Mn2FeAl2B2 (Cmmm)

Mn2FeAl2B2 was modelled from Mn2CoAl2B2 (Cmmm; itself a constructed crystal) by replacing Co by Fe.

Structure relaxed by PBEsol in the program GPAW. Also run on that structure: r2SCAN (VASP). Relaxed separately: the machine-learned potential SevenNet-0.

Computing times, on virtual CPUs of a shared AMD EPYC server
Method | k-points | One run
PBEsol (GPAW) | 13×13×13 | 6.1 min on 8 CPUs
r2SCAN (VASP) | 13×13×13 | not given
RPA@PBEsol (VASP) | n/a | not given
SevenNet-0 | n/a | under 1 s on 1 CPU
PBEsol+DMFT (w2dynamics) | 12×12×12 | not given
One run is the wall time to compute the 7-atom cell from scratch, at fixed geometry with those k-points, plus any analysis of its bands, orbitals and charges, which differs between methods. The RPA's time for a cell covers about twenty starts of its program, on the primitive cell and several k-meshes, which count as one run. DMFT's k-points and times are for primitive cells, which can have fewer atoms, and one run covers its bands and all the iterations of its loop.

The properties listed below are for a state with no moment on Fe or Mn. The formation energy's elemental references include antiferromagnetic fcc Mn. The density of states is a broadened average over interpolated bands, and can be 20% or more from the value at the Fermi level itself. A review of the runs doubts the formation energy from r2SCAN (VASP), as a missing or small moment may come from starting with too little spin, or none.

Property | Method and value
Formation energy (eV/atom) | PBEsol gives −0.491, SevenNet-0 gives −0.503
Volume per atom (Å³) | PBEsol gives 9.64, SevenNet-0 gives 9.77
Bulk modulus (GPa) | SevenNet-0 gives 215
Density of states at E_F (states/eV per atom) | PBEsol gives 0.57, r2SCAN gives 0.45

It has no band gap in PBEsol, and the states at the Fermi level are mainly Mn d and Fe d. Dynamical mean-field theory (PBEsol+DMFT in w2dynamics; U = 6.6 eV and J = 0.82 eV on Fe d; U = 6 eV and J = 0.76 eV on Mn d) describes the paramagnet at 600 K. Such results depend on U and J. The paramagnet is a Fermi liquid. It has a mass enhancement of 1.5 and no large unscreened d moment.

At 0 K, SevenNet-0 finds no imaginary vibration in a supercell of 28 atoms. The RPA's numerical error is about 5 meV per atom in a crystal with a clear gap and 15 in one without (40 in a magnetic metal), or at times three times that, so it doesn't resolve smaller differences. Its formation energies count from magnetic elements whose own energies can be 0.1 to 0.2 eV per atom off. In RPA@PBEsol (VASP), at the PBEsol geometry and so with some strain energy, this crystal's formation energy from the elements is −0.396 eV/atom.

The crystal is orthorhombic (Cmmm). Its primitive cell in JSON:
{"lattice_angstrom": [[0.0, 0.0, -2.8465], [-2.8646, 0.0, 0.0], [-1.4323, 8.2731, 0.0]], "species": ["B", "B", "Al", "Al", "Mn", "Mn", "Fe"], "fractional": [[0.5, 0.72, 0.56], [0.5, 0.28, 0.44], [0.5, 0.5815, 0.8369], [0.5, 0.4185, 0.1631], [0.0, 0.8181, 0.3637], [0.0, 0.1819, 0.6363], [0.0, 0.0, 0.0]]}